MnGaS2I (P2/m)

MnGaS2I was derived from CdGaSe2Br (P2/m; itself a randomly generated crystal) by replacing Cd by Mn, then replacing Br by I, then replacing Se by S.

VASP relaxed the cell in r2SCAN, with PBE PAW potentials (S, Mn_pv, Ga_d, I), a 500 eV cutoff, Gaussian smearing of 0.02 eV. That geometry also served for PBE+U (VASP; U = 4 eV on Mn d). A copy was also relaxed with PBEsol (GPAW).

Computing times, on virtual CPUs of a shared server
Method | k-points | One run
r2SCAN (VASP) | 5×3×3 | not given
PBEsol (GPAW) | 5×3×3 | 2.5 min on 2 CPUs
PBE+U (VASP) | 5×3×3 | not given
One run is the wall time to compute the 10-atom cell from scratch, at fixed geometry with those k-points, plus any analysis of its bands, orbitals and charges, which differs between methods.

A machine-learned potential finds that this structure, once disturbed, distorts and gains at least 151 meV per atom. Spin-orbit coupling is left out of the properties listed below, though the crystal holds I. The formation energy's elemental references include the I2 molecule, antiferromagnetic fcc Mn and the S8 molecule. Bulk MnGaS2I was computed with one antiparallel order, which can lower its symmetry. At its relaxed geometry under PBEsol, the parallel order ends about 145 meV per magnetic atom higher, and no other order was tried.

The crystal is monoclinic, P2/m (No. 10), with a = 4.790 Å, b = 3.572 Å, c = 7.472 Å, β = 103.0°. Its sites are Ga 1g (1/2, 0, 1/2); S 2n (0.641, 1/2, 0.330); I 1a (0, 0, 0); Mn 1e (1/2, 1/2, 0).

Property | Method and value
Band gap (eV) | r2SCAN gives 0.90, PBEsol gives 0.00, PBE+U gives 0.81
Formation energy (eV/atom) | r2SCAN gives −0.591, PBEsol gives −0.326
Volume per atom (Å³) | r2SCAN gives 24.91, PBEsol gives 23.48
Harmonic-mean electron mass (m_e) | r2SCAN gives 0.623

In r2SCAN the gap is indirect; the valence edge is mainly S p, Mn d and I p; the conduction edge is mainly Mn d, Ga s and S p. mBJ in the program VASP has no result, as it failed a test of convergence.

At 0 K, the machine-learned potential PET-OMat-S finds it unstable, with imaginary vibration at the zone centre (down to 89i cm⁻¹).